Relaxed crystal structures

Sr3SnOSe4 (Immm), relaxed in r2SCAN:
{"group": "Immm", "cell": {"a": 4.27, "b": 7.492, "c": 14.601}, "sites": [["Sr", "2a", 0, 0, 0], ["Sr", "4j", 0.5, 0, 0.3088], ["Sn", "2c", 0.5, 0.5, 0], ["O", "2d", 0.5, 0, 0.5], ["Se", "8l", 0, 0.2648, 0.3746]]}

Sr3SnOSe4 (Pnma), relaxed in r2SCAN:
{"group": "Pnma", "cell": {"a": 11.903, "b": 10.454, "c": 8.01}, "sites": [["Sr", "8d", 0.187, 0.9368, 0.0577], ["Sr", "4c", 0.9516, 0.25, 0.3233], ["Sn", "4c", 0.0774, 0.25, 0.8667], ["O", "4c", 0.9458, 0.25, 0.0161], ["Se", "4c", 0.29, 0.25, 0.8705], ["Se", "8d", 1.0469, 0.0418, 0.7186], ["Se", "4c", 0.2018, 0.25, 0.3056]]}

Sr3SnOSe4 (Cmc21), no spin, relaxed in r2SCAN:
{"group": "Cmc2_1", "cell": {"a": 9.423, "b": 8.462, "c": 12.293}, "sites": [["Sr", "4a", 0, 0.0531, 0], ["Sr", "8b", 0.2063, 0.3155, 0.232], ["Sn", "4a", 0, 0.4862, 0.4921], ["O", "4a", 0, 0.3406, 0.0975], ["Se", "4a", 0, 0.025, 0.252], ["Se", "4a", 0, 0.4004, 0.8023], ["Se", "8b", 0.2039, 0.2938, 0.4998]]}

Sr3SnOSe4 (Cmc21), relaxed in r2SCAN:
{"group": "Cmc2_1", "cell": {"a": 9.424, "b": 8.462, "c": 12.293}, "sites": [["Sr", "4a", 0, 0.0531, 0], ["Sr", "8b", 0.2063, 0.3155, 0.2319], ["Sn", "4a", 0, 0.4862, 0.492], ["O", "4a", 0, 0.3405, 0.0974], ["Se", "4a", 0, 0.025, 0.252], ["Se", "4a", 0, 0.4004, 0.8022], ["Se", "8b", 0.2039, 0.2939, 0.4997]]}

Sr3SnOSe4 (Pca21), relaxed in r2SCAN:
{"group": "Pca2_1", "cell": {"a": 12.455, "b": 6.337, "c": 12.274}, "sites": [["Sr", "4a", 0.2269, 0.3988, 0], ["Sr", "4a", 0.1999, 0.9743, 0.2338], ["Sr", "4a", 0.9862, 0.4128, 0.2294], ["Sn", "4a", 0.9961, 1.011, 0.991], ["O", "4a", 0.0849, 0.1659, 0.0962], ["Se", "4a", 0.2353, 0.4881, 0.2501], ["Se", "4a", 0.0507, 0.0867, 0.7968], ["Se", "4a", 0.7989, 0.0972, 0.0011], ["Se", "4a", -0.0031, 0.6138, -0.0026]]}

Sr3SnOSe4 (Pa-3), relaxed in r2SCAN:
{"group": "Pa-3", "cell": {"a": 12.475}, "sites": [["Sr", "24d", 0.2467, 0.0404, 0.0154], ["Sn", "8c", 0.2493, 0.2493, 0.2493], ["O", "8c", 0.1582, 0.1582, 0.1582], ["Se", "24d", 0.4477, 0.2489, 0.2092], ["Se", "4a", 0, 0, 0], ["Se", "4b", 0.5, 0.5, 0.5]]}

Sr3SnOSe4 (Cmcm), relaxed in r2SCAN:
{"group": "Cmcm", "cell": {"a": 8.571, "b": 18.661, "c": 7.282}, "sites": [["Sr", "4a", 0, 0, 0], ["Sr", "8g", 0.2157, 0.1675, 0.25], ["Sn", "4c", 0, 0.8268, 0.25], ["O", "4c", 0, 0.0894, 0.25], ["Se", "8f", 0, 0.2656, 0.005], ["Se", "8g", 0.2354, 0.908, 0.25]]}

Sr3SnOSe4 (Pca21), relaxed in r2SCAN:
{"group": "Pca2_1", "cell": {"a": 12.529, "b": 6.323, "c": 12.437}, "sites": [["Sr", "4a", 0.4887, 0.4159, 0], ["Sr", "4a", 0.4563, 1.0132, 0.225], ["Sr", "4a", 0.2386, 0.4894, 0.2427], ["Sn", "4a", 0.257, -0.0027, 0.9812], ["O", "4a", 0.3546, 0.1577, 0.0722], ["Se", "4a", 0.4877, 0.5154, 0.2497], ["Se", "4a", 0.2953, 0.0081, 0.7801], ["Se", "4a", 0.0611, 0.0818, -0.0082], ["Se", "4a", 0.2538, 0.5981, 1.0029]]}

Sr3SnOSe4 (I4cm), no spin, relaxed in r2SCAN:
{"group": "I4cm", "cell": {"a": 12.593, "c": 12.337}, "sites": [["Sr", "4a", 0, 0, 0], ["Sr", "4b", 0.5, 0, 0.0254], ["Sr", "16d", 0.2481, 0.5374, 0.2451], ["Sn", "8c", 0.2426, 0.7426, 1.0032], ["O", "8c", 0.1598, 0.6598, 0.1081], ["Se", "8c", 0.2126, 0.7126, 0.8034], ["Se", "16d", 0.4449, 0.7362, 0.0118], ["Se", "4a", 0, 0, 0.2518], ["Se", "4b", 0.5, 0, 0.2747]]}

Sr3SnOSe4 (Pna21), relaxed in r2SCAN:
{"group": "Pna2_1", "cell": {"a": 12.4, "b": 6.428, "c": 11.982}, "sites": [["Sr", "4a", 0.374, 0.6479, 0.01], ["Sr", "4a", 0.3359, 0.2628, 0.2428], ["Sr", "4a", 0.1055, 0.6652, 0.2387], ["Sn", "4a", 0.1267, 0.2516, 1.0095], ["O", "4a", 0.2279, 0.438, 0.0878], ["Se", "4a", 0.1546, 0.2848, 0.7883], ["Se", "4a", 0.9307, 0.3646, 0.0083], ["Se", "4a", 0.1426, 0.8597, 1.0056], ["Se", "4a", 0.0864, 0.1723, 0.2653]]}

Sr3SnOSe4 (Pmc21), relaxed in r2SCAN:
{"group": "Pmc2_1", "cell": {"a": 12.417, "b": 6.33, "c": 12.474}, "sites": [["Sr", "2a", 0, 0.0197, 0], ["Sr", "2b", 0.5, 0.1085, 0.029], ["Sr", "4c", 0.2603, 0.4911, 0.5392], ["Sr", "4c", 0.2643, 0.0684, 0.2582], ["Sn", "2a", 0, 0.4607, 0.2337], ["Sn", "2b", 0.5, 0.4618, 0.2441], ["O", "4c", 0.3842, 0.3243, 0.1621], ["Se", "2a", 0, 0.0599, 0.2526], ["Se", "2a", 0, 0.4822, 0.5319], ["Se", "2b", 0.5, 0.1413, 0.7498], ["Se", "2b", 0.5, 0.3838, 0.4425], ["Se", "4c", 0.1877, 0.4332, 0.7891], ["Se", "4c", 0.247, 0.0018, 0.5084]]}
